Relaxed crystal structures

InSb3Se6 (P21/m), relaxed in r2SCAN:
{"group": "P2_1/m", "cell": {"a": 9.597, "b": 3.998, "c": 15.083, "beta": 89.55}, "sites": [["In", "2e", 0.1438, 0.25, 0.4487], ["Sb", "2e", 0.3318, 0.25, 0.9619], ["Sb", "2e", 0.5177, 0.25, 0.6328], ["Sb", "2e", 0.9654, 0.25, 0.1987], ["Se", "2e", 0.0211, 0.25, 0.6106], ["Se", "2e", -0.0326, 0.25, -0.0912], ["Se", "2e", 0.3189, 0.25, 0.3033], ["Se", "2e", 0.5909, 0.25, 0.9121], ["Se", "2e", 0.663, 0.25, 0.4857], ["Se", "2e", 0.6956, 0.25, 0.1786]]}

Y3InTe6 (Pnnm), relaxed in r2SCAN:
{"group": "Pnnm", "cell": {"a": 15.148, "b": 18.804, "c": 4.294}, "sites": [["Y", "4g", 0.0359, 0.2259, 0], ["Y", "4g", 0.2494, 0.3928, 0], ["Y", "4g", 0.3114, 0.1434, 0.5], ["In", "2b", 0, 0, 0.5], ["In", "2d", 0, 0.5, 0.5], ["Te", "4g", 0.1096, 0.1189, 0.5], ["Te", "4g", 0.1935, 0.519, 0.5], ["Te", "4g", 0.3828, 0.2475, 0], ["Te", "4g", 0.1808, 0.2837, 0.5], ["Te", "4g", 0.0204, 0.3948, 0], ["Te", "4g", 0.902, 0.0904, 0]]}

La3InTe6 (P21212), relaxed in r2SCAN:
{"group": "P2_12_12", "cell": {"a": 15.621, "b": 19.209, "c": 4.529}, "sites": [["La", "4c", 0.0346, 0.2228, 0.7433], ["La", "4c", 0.2447, 0.391, 0.7367], ["La", "4c", 0.3078, 0.1416, 0.2578], ["In", "2a", 0, 0, 0.4479], ["In", "2b", 0, 0.5, 0.2426], ["Te", "4c", 0.1031, 0.1091, 0.2469], ["Te", "4c", 0.1891, 0.5166, 0.2413], ["Te", "4c", 0.3828, 0.2444, 0.7558], ["Te", "4c", 0.1755, 0.2812, 0.2403], ["Te", "4c", 0.0198, 0.3974, 0.7424], ["Te", "4c", 0.8949, 0.0923, 0.7681]]}
